CaAl2Se2Te2 (Cccm)

CaAl2Se2Te2 was modelled from BaAl2Se2Te2 (Cccm; itself a constructed crystal) by replacing Ba by Ca.

The geometry is from HSE06 (VASP, 520 eV cutoff) under symmetry constraints. Single-point runs followed with r2SCAN+D3(BJ) (VASP). Values from r2SCAN (VASP) follow a separate relaxation.

Computing times, on virtual CPUs of a shared Intel Xeon server
Method | k-points | One run
HSE06 (VASP) | 4×4×2 | 22 min on 16 CPUs
r2SCAN (VASP) | 5×5×2 | 4.4 min on 4 CPUs
r2SCAN+D3(BJ) (VASP) | 5×5×2 | 9.2 min on 2 CPUs
mBEEF (VASP) | 5×5×2 | 3 min on 6 CPUs
B1WC (VASP) | 3×3×1 | 2 min on 6 CPUs
HSE06+BSE (VASP) | 5×5×2 | 56 min on 16 CPUs
One run is the wall time to compute the 14-atom cell from scratch, at fixed geometry with those k-points, plus any analysis of its bands, orbitals and charges, which differs between methods. Semilocal runs correct the energies, forces and stresses of HSE06 (VASP) for a coarse k-mesh, and a single run's time leaves them out. The time of a method with +BSE in its name includes its semilocal bands and screening, but not the run whose gap it borrows.

A machine-learned potential finds that this structure, once disturbed, distorts and gains at least 7 meV per atom. Spin-orbit coupling is left out of the properties listed below, though the crystal holds Te. The HSE06 k-mesh is coarse, which can put its gap about 0.1 eV off.

data_CaAl2Se2Te2
_symmetry_space_group_name_H-M 'Cccm'
_symmetry_Int_Tables_number 66
_cell_length_a 6.506
_cell_length_b 11.362
_cell_length_c 10.959
_cell_angle_alpha 90
_cell_angle_beta 90
_cell_angle_gamma 90
loop_
_atom_site_label
_atom_site_fract_x
_atom_site_fract_y
_atom_site_fract_z
Al1 0.0172 0.7423 0
Se1 0.25 0.25 0.331
Te1 0.239 0.0763 0
Ca1 0 0 0.25

Ca has 4 Se at 3.39 and 4 Te at 3.27 Å; Al has 2 Se at 2.39 and 2 Te at 2.61 to 2.65 Å.

At 0 K, PBEsol in the program VASP finds it unstable against strain.

Property | HSE06 | r2SCAN | r2SCAN+D3(BJ)
Band gap (eV) | 2.82 | 2.46 | 2.46
Formation energy (eV/atom) | −1.129 | −1.145 | n/a
Volume per atom (Å³) | 28.93 | 29.15 | n/a
Harmonic-mean electron mass (m_e) | n/a | 0.439 | n/a
Harmonic-mean hole mass (m_e) | n/a | 0.54 | n/a

In HSE06 the gap is indirect; the valence edge is mainly Te p and Se p. Local-orbital LDA in the program SIESTA disagrees on the volume per atom, giving 26.74 Å³. Excitons were added by the Bethe-Salpeter equation (HSE06+BSE, in VASP), on r2SCAN bands moved rigidly to the gap of HSE06. The equation's k-mesh and limited bands can put its refractive index 5% off, or 10% near the absorption edge. HSE06's gap is often 1 to 3 eV too narrow in a wide-gap crystal, and about 1 eV in a thin film, which puts the excitons too low by as much, and an index up to 15% too high. In HSE06+BSE, the mean refractive index at 589 nm is 2.87.